Relaxed surfaces of La3BiTe2 (P-3m1)

Miller indices refer to the conventional cell with roughly a = 4.6 Å, c = 11.3 Å. A slab's termination, or an adsorbate's site, needn't be the most stable one. Unless it was free, the lattice is the bulk crystal's, which may come from another functional.

A (01-12) slab (5 Bi, 15 La and 10 Te atoms), relaxed in r2SCAN:
30
Lattice="4.6391 0 0 0 13.8763 0 0 0 28.7657" pbc="T T F"
Te 0 9.239 7.648
Te 0 4.674 7.688
Bi 0 13.864 7.656
La 2.32 2.288 7.936
La 2.32 11.554 8.025
La 2.32 6.989 8.081
La 0 9.259 11.003
Bi 2.32 2.328 11.106
La 0 4.675 11.066
La 0 13.867 11.053
Te 2.32 6.975 11.194
Te 2.32 11.56 11.171
Te 0 0.01 14.398
La 2.32 2.336 14.361
Bi 0 4.653 14.383
La 2.32 6.969 14.405
Te 0 9.296 14.367
La 2.32 11.591 14.383
Te 2.32 2.331 17.572
Te 2.32 11.622 17.595
La 0 4.631 17.7
Bi 2.32 6.977 17.659
La 0 9.315 17.712
La 0 0.047 17.762
La 2.32 2.317 20.685
La 2.32 11.628 20.74
La 2.32 7.018 20.829
Te 0 0.067 21.118
Te 0 4.631 21.077
Bi 0 9.318 21.11

A (01-13) slab (5 Bi, 15 La and 10 Te atoms), relaxed in r2SCAN with the first 11 atoms held:
30
Lattice="4.6391 0 0 -2.3196 16.5305 0 0 0 28.9233" pbc="T T F"
Bi 0 0 12.388
La 0 14.256 12.855
Te 2.32 11.983 13.319
La 0 9.73 13.762
Te 2.32 7.477 14.206
La 0 5.204 14.67
Bi 2.32 2.929 15.137
La 0 0.654 15.604
Te 0 14.912 16.069
La 2.32 12.659 16.512
Te 0 10.406 16.955
Te 2.32 5.953 7.889
La 0 3.909 8.442
Te 2.32 1.56 8.604
La 2.32 15.84 9.317
Bi 0 13.553 9.49
La 2.32 11.396 10.241
Te 0 9.103 10.494
La 2.32 6.847 10.967
Te 0 4.569 11.492
La 2.32 2.263 11.931
La 2.32 8.152 17.411
Bi 0 5.835 17.89
La 2.32 3.529 18.276
Te 0 1.304 18.972
La 0 15.536 19.081
Te 2.32 13.408 19.848
La 0 11.123 19.97
Bi 2.32 8.93 20.787
La 0 6.757 20.88
